Relaxed structures from a DFT study of the etch step (*CH2)SiF2(CH3) + HF(g) + H2O(g) → *CH3 + H2O(g) + SiF3(CH3)(g) (HF breaking the last Si-C back bond, with H2O as the proton's relay) on α-cristobalite SiO2(101) with 4.9 single silanols per nm²

They can include metastable forms and reference structures, such as a clean host or a free molecule. Learned potentials proposed many of the starting structures, and made any amorphous part.

A slab (C2F2H20O63Si33), relaxed in r2SCAN+rVV10 with the first 40 atoms held:
120
Lattice="12.8567 0 0 -2.0524 12.6918 0 0 0 25" pbc="T T F"
H 7.08 2.814 6
H 3.353 5.987 6
H -0.375 9.16 6
H 8.755 12.333 6
H 1.73 0.184 6.474
H 10.859 3.357 6.474
H 7.132 6.53 6.474
H 3.405 9.703 6.474
O 5.86 1.102 7.332
O 2.133 4.275 7.332
O 11.262 7.448 7.332
O 7.535 10.621 7.332
Si 6.589 2.542 7.355
Si 2.862 5.715 7.355
Si -0.866 8.888 7.355
Si 8.264 12.061 7.355
Si 2.254 0.295 7.843
O 9.267 0.518 7.774
Si 11.383 3.467 7.843
O 5.539 3.691 7.774
Si 7.656 6.64 7.843
O 1.812 6.864 7.774
Si 3.929 9.813 7.843
O 10.941 10.037 7.774
O 0 2.816 7.898
O 9.129 5.989 7.898
O 5.402 9.162 7.898
O 1.675 12.335 7.898
Si 5.232 0.017 8.345
O 2.383 1.84 8.29
Si 1.505 3.19 8.345
O 11.512 5.013 8.29
Si 10.634 6.363 8.345
O 7.785 8.186 8.29
Si 6.907 9.536 8.345
O 4.058 11.358 8.29
O 7.806 2.577 8.414
O 4.078 5.75 8.414
O 0.351 8.923 8.414
O 9.481 12.096 8.414
Si 9.11 1.722 8.846
Si 10.776 11.237 8.848
O 10.408 2.68 8.863
Si 5.378 4.891 8.853
O 6.679 5.848 8.863
Si 1.649 8.064 8.853
O 2.952 9.021 8.865
O -0.773 12.188 8.866
O 5.241 0.635 9.837
O 1.54 3.841 9.817
O 10.672 7.013 9.818
O 6.899 10.172 9.832
O 8.951 1.145 10.344
O 5.205 4.3 10.348
O 1.451 7.486 10.349
O 10.536 10.657 10.335
O 0.17 2.119 11.232
O 9.213 5.34 11.209
Si 4.619 0.404 11.308
Si 0.898 3.565 11.265
Si 10.004 6.752 11.256
O 5.491 8.518 11.297
Si 6.272 9.935 11.301
O 1.79 11.674 11.323
O -0.16 4.735 11.612
O 8.985 7.951 11.602
O 3.6 1.607 11.656
O 5.269 11.137 11.695
Si 11.074 10.823 11.85
Si 9.466 1.372 11.861
Si 5.7 4.513 11.877
Si 1.943 7.658 11.883
O -0.317 10.161 11.976
O 10.934 0.753 12.107
O 7.174 3.899 12.12
O 3.418 7.044 12.088
O 9.582 2.94 12.231
O 5.815 6.079 12.237
O 2.046 9.215 12.306
O -1.622 12.378 12.256
O 5.805 0.448 12.406
Si 12.489 1.085 12.367
O 2.064 3.621 12.381
Si 8.718 4.297 12.351
O 11.164 6.749 12.384
Si 4.953 7.439 12.388
O 7.466 9.953 12.394
Si 1.195 10.585 12.36
Si -0.381 5.873 12.744
O 8.419 0.614 12.821
Si 3.374 2.757 12.78
O 4.669 3.728 12.846
O 0.901 6.854 12.83
Si 8.768 9.069 12.755
O 10.055 10.049 12.84
Si 5.089 12.305 12.816
O -0.139 1.758 13.833
O 8.938 4.982 13.816
O 1.315 11.291 13.818
O 5.089 8.045 13.885
H 0.771 1.735 14.166
O 2.989 2.12 14.219
H 9.845 4.95 14.152
O -0.747 5.17 14.169
H 5.981 8.157 14.232
O 8.431 8.349 14.174
H 8.737 7.444 14.296
H -0.341 4.318 14.36
C 4.893 11.69 14.537
H 3.588 1.494 14.647
H 6.882 2.417 14.557
H 1.071 10.8 14.604
H 4.161 10.876 14.565
H 5.852 11.279 14.87
H 8.271 1.921 15.522
C 7.181 1.975 15.51
F 4.829 0.49 15.614
Si 6.426 0.314 15.722
H 6.861 2.645 16.31
F 4.609 12.492 17.209

A slab (C2F2H20O63Si33), relaxed in r2SCAN+rVV10 with the first 40 atoms held:
120
Lattice="12.8567 0 0 -2.0524 12.6918 0 0 0 25" pbc="T T F"
H 7.08 2.814 6
H 3.353 5.987 6
H -0.375 9.16 6
H 8.755 12.333 6
H 1.73 0.184 6.474
H 10.859 3.357 6.474
H 7.132 6.53 6.474
H 3.405 9.703 6.474
O 5.86 1.102 7.332
O 2.133 4.275 7.332
O 11.262 7.448 7.332
O 7.535 10.621 7.332
Si 6.589 2.542 7.355
Si 2.862 5.715 7.355
Si -0.866 8.888 7.355
Si 8.264 12.061 7.355
Si 2.254 0.295 7.843
O 9.267 0.518 7.774
Si 11.383 3.467 7.843
O 5.539 3.691 7.774
Si 7.656 6.64 7.843
O 1.812 6.864 7.774
Si 3.929 9.813 7.843
O 10.941 10.037 7.774
O 0 2.816 7.898
O 9.129 5.989 7.898
O 5.402 9.162 7.898
O 1.675 12.335 7.898
Si 5.232 0.017 8.345
O 2.383 1.84 8.29
Si 1.505 3.19 8.345
O 11.512 5.013 8.29
Si 10.634 6.363 8.345
O 7.785 8.186 8.29
Si 6.907 9.536 8.345
O 4.058 11.358 8.29
O 7.806 2.577 8.414
O 4.078 5.75 8.414
O 0.351 8.923 8.414
O 9.481 12.096 8.414
Si 9.108 1.722 8.846
Si 10.776 11.238 8.849
O 10.408 2.679 8.862
Si 5.377 4.89 8.854
O 6.679 5.847 8.863
Si 1.65 8.065 8.856
O 2.953 9.021 8.865
O -0.773 12.187 8.866
O 5.267 0.628 9.836
O 1.539 3.836 9.821
O 10.667 7.009 9.82
O 6.897 10.167 9.834
O 8.942 1.146 10.342
O 5.194 4.297 10.347
O 10.537 10.67 10.341
O 1.452 7.512 10.363
O 0.142 2.125 11.225
O 9.182 5.356 11.213
Si 4.624 0.394 11.292
Si 0.885 3.563 11.265
Si 9.988 6.759 11.256
O 5.475 8.524 11.305
Si 6.259 9.942 11.299
O 1.779 11.671 11.303
O 3.591 1.6 11.596
O -0.16 4.745 11.609
O 8.982 7.97 11.597
O 5.262 11.154 11.676
Si 9.441 1.383 11.863
Si 5.676 4.507 11.88
Si 1.926 7.678 11.904
Si 11.053 10.843 11.863
O -0.336 10.188 12.007
O 10.906 0.757 12.11
O 7.151 3.898 12.127
O 3.401 7.072 12.118
O 9.566 2.954 12.221
O 5.784 6.074 12.238
O -1.645 12.398 12.275
O 5.772 0.428 12.425
Si 12.455 1.103 12.368
O 2.049 3.596 12.39
Si 8.694 4.305 12.352
O 11.147 6.746 12.385
Si 4.945 7.446 12.4
O 2.017 9.234 12.35
O 7.449 9.96 12.397
Si 1.179 10.611 12.363
Si 3.364 2.722 12.743
Si -0.396 5.875 12.747
O 8.382 0.639 12.817
O 4.635 3.716 12.838
O 0.879 6.867 12.836
Si 8.752 9.078 12.757
O 10.034 10.064 12.847
Si 5.074 12.299 12.823
O -0.18 1.8 13.825
O 8.91 4.987 13.818
O 1.297 11.369 13.812
O 5.109 8.044 13.897
H 3.319 1.058 14.226
H 0.724 1.771 14.169
O 3.024 1.974 14.154
H 9.808 4.932 14.173
O -0.756 5.163 14.166
H 6.007 8.125 14.24
O 8.412 8.347 14.169
H -0.394 4.285 14.329
H 8.737 7.449 14.298
C 4.907 11.647 14.527
H 6.872 2.33 14.586
H 1.04 10.871 14.592
H 3.927 11.172 14.636
H 5.661 10.869 14.694
H 5.395 1.874 15.433
C 6.483 1.903 15.513
Si 7.197 0.24 15.839
F 8.762 0.387 16.09
H 6.737 2.582 16.329
F 4.537 12.374 17.203

A slab (C2F2H20O63Si33), relaxed in r2SCAN+rVV10 with the first 40 atoms held:
120
Lattice="12.8567 0 0 -2.0524 12.6918 0 0 0 25" pbc="T T F"
H 7.08 2.814 6
H 3.353 5.987 6
H -0.375 9.16 6
H 8.755 12.333 6
H 1.73 0.184 6.474
H 10.859 3.357 6.474
H 7.132 6.53 6.474
H 3.405 9.703 6.474
O 5.86 1.102 7.332
O 2.133 4.275 7.332
O 11.262 7.448 7.332
O 7.535 10.621 7.332
Si 6.589 2.542 7.355
Si 2.862 5.715 7.355
Si -0.866 8.888 7.355
Si 8.264 12.061 7.355
Si 2.254 0.295 7.843
O 9.267 0.518 7.774
Si 11.383 3.467 7.843
O 5.539 3.691 7.774
Si 7.656 6.64 7.843
O 1.812 6.864 7.774
Si 3.929 9.813 7.843
O 10.941 10.037 7.774
O 0 2.816 7.898
O 9.129 5.989 7.898
O 5.402 9.162 7.898
O 1.675 12.335 7.898
Si 5.232 0.017 8.345
O 2.383 1.84 8.29
Si 1.505 3.19 8.345
O 11.512 5.013 8.29
Si 10.634 6.363 8.345
O 7.785 8.186 8.29
Si 6.907 9.536 8.345
O 4.058 11.358 8.29
O 7.806 2.577 8.414
O 4.078 5.75 8.414
O 0.351 8.923 8.414
O 9.481 12.096 8.414
Si 9.109 1.722 8.846
O 10.408 2.679 8.862
Si 5.378 4.891 8.852
O 6.679 5.848 8.863
Si 1.65 8.065 8.856
O 2.952 9.021 8.865
Si 10.775 11.237 8.851
O -0.773 12.187 8.866
O 5.263 0.623 9.841
O 1.537 3.831 9.823
O 10.668 7.015 9.818
O 6.898 10.175 9.827
O 8.94 1.149 10.342
O 5.195 4.297 10.345
O 10.536 10.669 10.343
O 1.455 7.507 10.361
O 0.132 2.128 11.238
O 9.183 5.364 11.207
Si 4.619 0.397 11.299
Si 0.88 3.564 11.267
Si 9.987 6.769 11.253
O 5.445 8.543 11.285
Si 6.253 9.948 11.288
O 1.757 11.683 11.31
O 3.602 1.616 11.606
O -0.161 4.75 11.606
O 8.98 7.976 11.596
O 5.272 11.175 11.662
Si 9.432 1.395 11.863
Si 5.678 4.523 11.876
Si 1.924 7.681 11.903
Si 11.042 10.841 11.869
O -0.345 10.188 12.017
O 10.892 0.764 12.125
O 7.152 3.915 12.128
O 3.398 7.077 12.133
O 9.565 2.965 12.218
O 5.789 6.093 12.218
Si 8.695 4.318 12.349
O 2.014 9.238 12.339
O -1.658 12.397 12.276
O 5.761 0.416 12.441
Si 12.444 1.101 12.377
O 2.043 3.602 12.392
O 11.146 6.753 12.383
Si 4.944 7.46 12.389
O 7.433 9.945 12.387
Si 1.171 10.613 12.368
Si 3.367 2.741 12.747
Si -0.398 5.881 12.743
O 8.359 0.671 12.82
O 4.633 3.743 12.837
O 0.876 6.872 12.836
Si 8.739 9.079 12.764
Si 5.074 12.301 12.824
O 10.023 10.062 12.851
O -0.186 1.793 13.838
O 8.921 4.999 13.815
O 1.3 11.354 13.821
O 5.135 8.061 13.883
H 9.83 4.971 14.147
H 0.722 1.767 14.169
O 3.027 2.011 14.166
O -0.76 5.163 14.161
H 6.04 8.127 14.216
O 8.396 8.326 14.164
H 3.396 1.13 14.291
H -0.396 4.285 14.317
H 8.708 7.42 14.269
H 4.803 10.488 14.427
C 4.967 11.569 14.511
H 1.082 10.833 14.597
F 7.763 11.421 14.878
H 4.082 11.976 15.014
H 8.759 1.608 15.372
Si 6.423 11.875 15.61
C 8.667 0.913 16.207
H 9.561 1.001 16.827
H 7.808 1.216 16.81
F 6.293 10.912 16.874

A slab (C2F2H20O63Si33), relaxed in r2SCAN+rVV10 with the first 40 atoms held:
120
Lattice="12.8567 0 0 -2.0524 12.6918 0 0 0 25" pbc="T T F"
H 7.08 2.814 6
H 3.353 5.987 6
H -0.375 9.16 6
H 8.755 12.333 6
H 1.73 0.184 6.474
H 10.859 3.357 6.474
H 7.132 6.53 6.474
H 3.405 9.703 6.474
O 5.86 1.102 7.332
O 2.133 4.275 7.332
O 11.262 7.448 7.332
O 7.535 10.621 7.332
Si 6.589 2.542 7.355
Si 2.862 5.715 7.355
Si -0.866 8.888 7.355
Si 8.264 12.061 7.355
Si 2.254 0.295 7.843
O 9.267 0.518 7.774
Si 11.383 3.467 7.843
O 5.539 3.691 7.774
Si 7.656 6.64 7.843
O 1.812 6.864 7.774
Si 3.929 9.813 7.843
O 10.941 10.037 7.774
O 0 2.816 7.898
O 9.129 5.989 7.898
O 5.402 9.162 7.898
O 1.675 12.335 7.898
Si 5.232 0.017 8.345
O 2.383 1.84 8.29
Si 1.505 3.19 8.345
O 11.512 5.013 8.29
Si 10.634 6.363 8.345
O 7.785 8.186 8.29
Si 6.907 9.536 8.345
O 4.058 11.358 8.29
O 7.806 2.577 8.414
O 4.078 5.75 8.414
O 0.351 8.923 8.414
O 9.481 12.096 8.414
Si 9.108 1.721 8.846
O 10.408 2.679 8.861
Si 5.378 4.891 8.853
O 6.679 5.848 8.863
Si 1.65 8.066 8.856
O 2.953 9.021 8.865
Si 10.775 11.237 8.85
O -0.773 12.187 8.866
O 5.263 0.623 9.841
O 1.536 3.831 9.824
O 10.669 7.015 9.817
O 6.899 10.173 9.828
O 8.941 1.15 10.343
O 5.195 4.297 10.345
O 10.532 10.667 10.341
O 1.457 7.508 10.362
O 0.133 2.126 11.237
O 9.185 5.361 11.204
Si 4.621 0.394 11.3
Si 0.881 3.562 11.268
Si 9.987 6.767 11.252
O 5.449 8.54 11.286
Si 6.254 9.947 11.289
O 1.763 11.678 11.31
O 3.601 1.61 11.608
O -0.161 4.747 11.607
O 8.98 7.973 11.597
O 5.272 11.173 11.662
Si 9.434 1.394 11.864
Si 5.678 4.52 11.876
Si 1.924 7.681 11.905
Si 11.041 10.838 11.867
O -0.347 10.184 12.012
O 10.893 0.763 12.126
O 7.152 3.913 12.127
O 3.399 7.078 12.135
O 9.565 2.963 12.224
O 5.789 6.09 12.221
Si 8.696 4.317 12.348
O 2.011 9.238 12.343
O -1.658 12.395 12.275
O 5.763 0.415 12.442
Si 12.446 1.099 12.377
O 2.045 3.599 12.392
O 11.147 6.751 12.381
Si 4.945 7.458 12.39
O 7.435 9.944 12.388
Si 1.167 10.612 12.366
Si 3.368 2.737 12.748
Si -0.398 5.878 12.743
O 8.36 0.667 12.819
O 4.635 3.737 12.837
O 0.876 6.87 12.836
Si 8.739 9.076 12.764
Si 5.075 12.298 12.825
O 10.023 10.06 12.851
O -0.181 1.79 13.837
O 8.919 5.005 13.812
O 1.283 11.359 13.818
O 5.139 8.061 13.883
H 9.826 4.971 14.149
H 0.728 1.765 14.167
O 3.028 2.008 14.167
O -0.761 5.161 14.162
H 6.043 8.123 14.216
O 8.398 8.324 14.165
H 3.397 1.126 14.291
H -0.398 4.283 14.32
H 8.705 7.415 14.265
H 4.819 10.482 14.426
C 4.966 11.565 14.511
H 1.001 10.859 14.587
F 7.758 11.423 14.891
H 4.074 11.959 15.01
H 8.779 1.614 15.346
Si 6.416 11.887 15.614
C 8.656 0.933 16.189
H 9.531 1.024 16.835
H 7.781 1.253 16.759
F 6.281 10.94 16.889

A slab (C2F2H20O63Si33), relaxed in r2SCAN+rVV10 with the first 40 atoms held:
120
Lattice="12.8567 0 0 -2.0524 12.6918 0 0 0 27.5" pbc="T T F"
H 7.08 2.814 6
H 3.353 5.987 6
H -0.375 9.16 6
H 8.755 12.333 6
H 1.73 0.184 6.474
H 10.859 3.357 6.474
H 7.132 6.53 6.474
H 3.405 9.703 6.474
O 5.86 1.102 7.332
O 2.133 4.275 7.332
O 11.262 7.448 7.332
O 7.535 10.621 7.332
Si 6.589 2.542 7.355
Si 2.862 5.715 7.355
Si -0.866 8.888 7.355
Si 8.264 12.061 7.355
Si 2.254 0.295 7.843
O 9.267 0.518 7.773
Si 11.383 3.467 7.843
O 5.539 3.691 7.773
Si 7.656 6.64 7.843
O 1.812 6.864 7.773
Si 3.929 9.813 7.843
O 10.941 10.037 7.773
O 0 2.816 7.898
O 9.129 5.989 7.898
O 5.402 9.162 7.898
O 1.675 12.335 7.898
Si 5.232 0.017 8.345
O 2.383 1.84 8.29
Si 1.505 3.19 8.345
O 11.512 5.013 8.29
Si 10.634 6.363 8.345
O 7.785 8.186 8.29
Si 6.907 9.536 8.345
O 4.058 11.358 8.29
O 7.806 2.577 8.414
O 4.078 5.75 8.414
O 0.351 8.923 8.414
O 9.481 12.096 8.414
Si 9.11 1.722 8.846
Si 10.776 11.237 8.848
O 10.408 2.68 8.863
Si 5.378 4.891 8.853
O 6.679 5.848 8.863
Si 1.649 8.064 8.853
O 2.952 9.02 8.865
O -0.773 12.188 8.866
O 5.241 0.635 9.837
O 1.54 3.841 9.818
O 10.672 7.012 9.819
O 6.9 10.171 9.832
O 8.952 1.145 10.344
O 5.204 4.3 10.348
O 1.452 7.485 10.349
O 10.536 10.656 10.335
O 0.172 2.118 11.233
O 9.215 5.339 11.209
Si 4.62 0.404 11.309
Si 0.899 3.564 11.266
Si 10.005 6.751 11.257
O 5.492 8.516 11.297
Si 6.273 9.934 11.301
O 1.791 11.673 11.324
O -0.159 4.735 11.613
O 8.985 7.949 11.604
O 3.601 1.607 11.658
O 5.27 11.136 11.695
Si 11.075 10.822 11.85
Si 9.467 1.371 11.861
Si 5.701 4.512 11.877
Si 1.944 7.658 11.883
O -0.316 10.16 11.975
O 10.935 0.752 12.106
O 7.175 3.897 12.119
O 3.419 7.044 12.088
O 9.583 2.939 12.233
O 5.816 6.079 12.238
O 2.048 9.214 12.305
O -1.621 12.377 12.256
O 5.807 0.447 12.406
Si 12.49 1.084 12.367
O 2.066 3.621 12.381
Si 8.719 4.295 12.351
O 11.165 6.748 12.384
Si 4.954 7.438 12.387
O 7.467 9.952 12.394
Si 1.195 10.584 12.36
Si -0.38 5.873 12.745
O 8.421 0.612 12.821
Si 3.375 2.757 12.781
O 4.67 3.728 12.847
O 0.903 6.854 12.83
Si 8.769 9.068 12.756
O 10.056 10.047 12.84
Si 5.09 12.303 12.816
O -0.138 1.756 13.833
O 8.936 4.982 13.816
O 1.315 11.289 13.818
O 5.089 8.045 13.885
H 0.771 1.733 14.166
O 2.99 2.121 14.22
H 9.843 4.948 14.154
O -0.745 5.173 14.171
H 5.982 8.157 14.232
O 8.432 8.349 14.176
H 8.739 7.445 14.299
H -0.336 4.322 14.364
C 4.893 11.688 14.537
H 3.588 1.493 14.648
H 6.875 2.414 14.556
H 1.064 10.799 14.603
H 4.163 10.872 14.565
H 5.853 11.278 14.87
H 8.265 1.923 15.523
C 7.175 1.974 15.51
F 4.826 0.484 15.614
Si 6.424 0.311 15.722
H 6.852 2.643 16.31
F 4.609 12.489 17.208

A slab (C2F3H23O64Si33), relaxed in r2SCAN+rVV10 with the first 40 atoms held:
125
Lattice="12.8567 0 0 -2.0524 12.6918 0 0 0 27.5" pbc="T T F"
H 7.08 2.814 6
H 3.353 5.987 6
H -0.375 9.16 6
H 8.755 12.333 6
H 1.73 0.184 6.474
H 10.859 3.357 6.474
H 7.132 6.53 6.474
H 3.405 9.703 6.474
O 5.86 1.102 7.332
O 2.133 4.275 7.332
O 11.262 7.448 7.332
O 7.535 10.621 7.332
Si 6.589 2.542 7.355
Si 2.862 5.715 7.355
Si -0.866 8.888 7.355
Si 8.264 12.061 7.355
Si 2.254 0.295 7.843
O 9.267 0.518 7.773
Si 11.383 3.467 7.843
O 5.539 3.691 7.773
Si 7.656 6.64 7.843
O 1.812 6.864 7.773
Si 3.929 9.813 7.843
O 10.941 10.037 7.773
O 0 2.816 7.898
O 9.129 5.989 7.898
O 5.402 9.162 7.898
O 1.675 12.335 7.898
Si 5.232 0.017 8.345
O 2.383 1.84 8.29
Si 1.505 3.19 8.345
O 11.512 5.013 8.29
Si 10.634 6.363 8.345
O 7.785 8.186 8.29
Si 6.907 9.536 8.345
O 4.058 11.358 8.29
O 7.806 2.577 8.414
O 4.078 5.75 8.414
O 0.351 8.923 8.414
O 9.481 12.096 8.414
Si 9.109 1.721 8.848
Si 10.776 11.237 8.849
O 10.407 2.68 8.862
Si 5.379 4.891 8.851
O 6.678 5.851 8.863
Si 1.651 8.065 8.856
O 2.954 9.021 8.863
O -0.775 12.188 8.865
O 5.236 0.647 9.831
O 1.529 3.839 9.821
O 10.657 7.017 9.818
O 6.911 10.168 9.828
O 8.948 1.141 10.346
O 5.206 4.297 10.344
O 10.533 10.658 10.336
O 1.482 7.493 10.359
O 9.166 5.392 11.231
Si 4.586 0.442 11.293
O 0.108 2.17 11.253
Si 0.87 3.599 11.269
Si 9.977 6.792 11.257
O 5.439 8.588 11.331
Si 6.252 9.99 11.284
O 1.739 11.726 11.315
O 3.587 1.669 11.619
O -0.163 4.799 11.596
O 8.971 8.01 11.59
O 5.275 11.231 11.601
Si 9.444 1.4 11.866
Si 5.683 4.535 11.874
Si 1.928 7.711 11.903
Si 11.067 10.852 11.852
O -0.329 10.193 11.994
O 10.901 0.77 12.145
O 9.568 2.975 12.192
O 7.152 3.927 12.151
O 5.799 6.115 12.188
O 3.399 7.1 12.188
O -1.642 12.415 12.226
O 2.046 9.273 12.284
O 5.769 0.49 12.398
Si 12.46 1.111 12.379
O 2.028 3.643 12.396
Si 8.699 4.324 12.362
O 11.132 6.787 12.389
Si 4.95 7.468 12.395
O 7.431 10.006 12.394
Si 1.179 10.64 12.383
Si -0.401 5.924 12.74
Si 8.741 9.126 12.74
O 8.375 0.677 12.837
Si 3.353 2.789 12.769
O 4.629 3.786 12.843
O 0.871 6.916 12.834
O 10.029 10.096 12.844
Si 5.06 12.35 12.765
O 8.939 4.965 13.84
O 1.32 11.322 13.835
O -0.152 1.757 13.853
O 5.207 8.029 13.917
H 0.756 1.711 14.186
O 2.996 2.114 14.199
H 9.856 4.95 14.151
O -0.772 5.205 14.155
H 6.144 8.105 14.159
O 8.346 8.405 14.151
H 4.049 10.797 14.282
H -0.314 4.39 14.381
H 8.81 7.596 14.39
C 4.845 11.542 14.4
H 3.589 1.455 14.581
H 1.252 10.721 14.606
H 5.771 11.003 14.635
H 4.169 8.523 15.359
H 7.643 2.002 15.47
F 5.009 0.54 15.627
F 1.319 9.478 15.719
Si 4.41 12.597 15.838
H 2.241 9.167 15.874
O 3.639 8.789 16.135
C 7.631 1.251 16.264
H 8.648 0.872 16.376
H 4.082 9.546 16.537
F 4.241 11.6 17.085
H 7.341 1.742 17.194

A slab (C2F3H23O64Si33), relaxed in r2SCAN+rVV10 with the first 40 atoms held:
125
Lattice="12.8567 0 0 -2.0524 12.6918 0 0 0 27.5" pbc="T T F"
H 7.08 2.814 6
H 3.353 5.987 6
H -0.375 9.16 6
H 8.755 12.333 6
H 1.73 0.184 6.474
H 10.859 3.357 6.474
H 7.132 6.53 6.474
H 3.405 9.703 6.474
O 5.86 1.102 7.332
O 2.133 4.275 7.332
O 11.262 7.448 7.332
O 7.535 10.621 7.332
Si 6.589 2.542 7.355
Si 2.862 5.715 7.355
Si -0.866 8.888 7.355
Si 8.264 12.061 7.355
Si 2.254 0.295 7.843
O 9.267 0.518 7.773
Si 11.383 3.467 7.843
O 5.539 3.691 7.773
Si 7.656 6.64 7.843
O 1.812 6.864 7.773
Si 3.929 9.813 7.843
O 10.941 10.037 7.773
O 0 2.816 7.898
O 9.129 5.989 7.898
O 5.402 9.162 7.898
O 1.675 12.335 7.898
Si 5.232 0.017 8.345
O 2.383 1.84 8.29
Si 1.505 3.19 8.345
O 11.512 5.013 8.29
Si 10.634 6.363 8.345
O 7.785 8.186 8.29
Si 6.907 9.536 8.345
O 4.058 11.358 8.29
O 7.806 2.577 8.414
O 4.078 5.75 8.414
O 0.351 8.923 8.414
O 9.481 12.096 8.414
Si 9.109 1.721 8.85
Si 5.378 4.89 8.848
O 10.408 2.679 8.862
O 6.677 5.85 8.864
Si 1.65 8.066 8.856
O 2.955 9.019 8.864
Si 10.776 11.237 8.851
O -0.774 12.188 8.865
O 5.239 0.639 9.835
O 1.539 3.838 9.818
O 10.671 7.009 9.821
O 6.905 10.176 9.829
O 5.191 4.283 10.333
O 10.533 10.662 10.341
O 8.947 1.153 10.351
O 1.469 7.502 10.361
O 0.146 2.121 11.226
O 9.193 5.345 11.204
Si 4.599 0.402 11.299
Si 0.883 3.562 11.26
Si 9.995 6.75 11.256
O 5.475 8.546 11.3
Si 6.266 9.964 11.291
O 1.758 11.679 11.288
O 3.589 1.618 11.643
O -0.172 4.74 11.595
O 8.978 7.955 11.596
O 5.267 11.168 11.667
Si 9.446 1.382 11.875
Si 5.687 4.499 11.857
Si 1.929 7.687 11.905
Si 11.07 10.828 11.859
O -0.322 10.176 11.986
O 10.912 0.76 12.126
O 7.159 3.892 12.103
O 3.409 7.071 12.137
O 9.572 2.952 12.24
O 5.811 6.078 12.181
Si 8.698 4.301 12.348
Si 4.96 7.431 12.348
O 2.041 9.241 12.328
O -1.646 12.385 12.267
O 5.776 0.443 12.407
Si 12.469 1.093 12.369
O 2.042 3.617 12.384
O 11.148 6.738 12.392
O 7.453 9.965 12.391
Si 1.186 10.62 12.38
Si -0.389 5.867 12.739
Si 8.754 9.075 12.744
O 8.39 0.63 12.83
Si 3.36 2.759 12.772
O 4.64 3.753 12.834
O 0.883 6.862 12.826
O 10.043 10.045 12.843
Si 5.066 12.317 12.811
O -0.147 1.79 13.825
O 8.898 5.007 13.806
O 1.299 11.354 13.805
O 5.168 7.991 13.881
H 0.758 1.734 14.167
O 2.993 2.122 14.215
H 9.786 4.933 14.18
O -0.712 5.14 14.162
H 6.083 8.124 14.169
O 8.369 8.341 14.151
H -0.405 4.23 14.262
H 8.72 7.454 14.289
H 4.127 10.783 14.437
C 4.873 11.584 14.489
H 3.598 1.483 14.616
H 1.472 10.875 14.634
H 5.827 11.12 14.765
H 3.774 7.916 14.891
O 2.87 7.943 15.269
F 4.942 0.579 15.556
H 2.718 7.123 15.743
Si 6.426 0.037 15.844
F 7.341 1.338 15.788
H 2.397 9.214 15.776
F 2.084 10.113 16.035
C 4.411 12.037 17.544
H 3.701 11.213 17.627
H 5.407 11.667 17.795
H 6.193 0.11 18.275

A slab (C2F3H23O64Si33), relaxed in r2SCAN+rVV10 with the first 40 atoms held:
125
Lattice="12.8567 0 0 -2.0524 12.6918 0 0 0 27.5" pbc="T T F"
H 7.08 2.814 6
H 3.353 5.987 6
H -0.375 9.16 6
H 8.755 12.333 6
H 1.73 0.184 6.474
H 10.859 3.357 6.474
H 7.132 6.53 6.474
H 3.405 9.703 6.474
O 5.86 1.102 7.332
O 2.133 4.275 7.332
O 11.262 7.448 7.332
O 7.535 10.621 7.332
Si 6.589 2.542 7.355
Si 2.862 5.715 7.355
Si -0.866 8.888 7.355
Si 8.264 12.061 7.355
Si 2.254 0.295 7.843
O 9.267 0.518 7.773
Si 11.383 3.467 7.843
O 5.539 3.691 7.773
Si 7.656 6.64 7.843
O 1.812 6.864 7.773
Si 3.929 9.813 7.843
O 10.941 10.037 7.773
O 0 2.816 7.898
O 9.129 5.989 7.898
O 5.402 9.162 7.898
O 1.675 12.335 7.898
Si 5.232 0.017 8.345
O 2.383 1.84 8.29
Si 1.505 3.19 8.345
O 11.512 5.013 8.29
Si 10.634 6.363 8.345
O 7.785 8.186 8.29
Si 6.907 9.536 8.345
O 4.058 11.358 8.29
O 7.806 2.577 8.414
O 4.078 5.75 8.414
O 0.351 8.923 8.414
O 9.481 12.096 8.414
Si 9.11 1.723 8.846
Si 1.642 8.064 8.845
O 10.409 2.679 8.863
Si 5.378 4.893 8.858
O 6.68 5.848 8.863
O 2.953 9.012 8.869
Si 10.78 11.238 8.85
O -0.773 12.192 8.864
O 5.265 0.613 9.846
O 1.549 3.839 9.818
O 10.67 7.018 9.816
O 6.917 10.13 9.848
O 8.949 1.158 10.348
O 1.362 7.481 10.322
O 10.575 10.668 10.346
O 5.197 4.342 10.368
O 0.166 2.107 11.207
O 9.205 5.349 11.198
Si 4.646 0.363 11.314
Si 0.9 3.549 11.259
Si 10.008 6.754 11.256
Si 6.302 9.915 11.325
O 1.812 11.637 11.33
O 5.492 8.513 11.369
O 3.619 1.568 11.644
O -0.163 4.71 11.611
O 8.996 7.955 11.617
O 5.32 11.151 11.667
Si 1.906 7.612 11.834
Si 9.46 1.398 11.864
Si 5.681 4.525 11.907
O 3.381 6.963 11.902
Si -1.75 10.839 11.866
O -0.283 10.189 12.023
O 10.925 0.767 12.113
O 7.163 3.924 12.119
O 9.575 2.964 12.237
O 5.771 6.082 12.34
O 2.073 9.157 12.287
O -1.615 12.397 12.276
O 5.812 0.401 12.437
Si 12.483 1.097 12.359
O 2.065 3.581 12.38
Si 8.706 4.32 12.352
O 11.174 6.734 12.375
Si 4.859 7.412 12.377
O 7.486 9.932 12.428
Si 1.249 10.548 12.392
Si -0.387 5.844 12.748
O 8.415 0.642 12.831
Si 3.377 2.715 12.761
O 4.652 3.704 12.849
O 0.906 6.815 12.825
Si 8.81 9.065 12.784
O 10.072 10.075 12.84
Si 5.12 12.287 12.817
O -0.157 1.801 13.816
O 8.915 5.029 13.805
O 4.808 8.007 13.895
O 1.435 11.181 13.876
H 0.748 1.771 14.159
O 3 2.022 14.188
H 9.812 4.994 14.166
O -0.749 5.132 14.165
H 3.952 8.387 14.157
O 8.614 8.358 14.228
H -0.422 4.235 14.302
H 8.62 7.394 14.253
H 3.424 1.184 14.4
H 5.131 10.433 14.356
H 8.321 12.126 14.354
C 5.025 11.516 14.49
H 1.76 10.565 14.55
H 4.031 11.68 14.917
F 2.768 9.204 15.341
C 8.055 11.755 15.344
H 8.279 10.687 15.381
Si 6.286 12.055 15.719
H 5.273 8.331 16.003
H 3.527 9.074 15.988
F 8.082 0.884 16.096
H 8.686 12.259 16.079
O 4.729 8.756 16.683
H 5.211 9.549 16.966
F 5.949 11.241 17.079
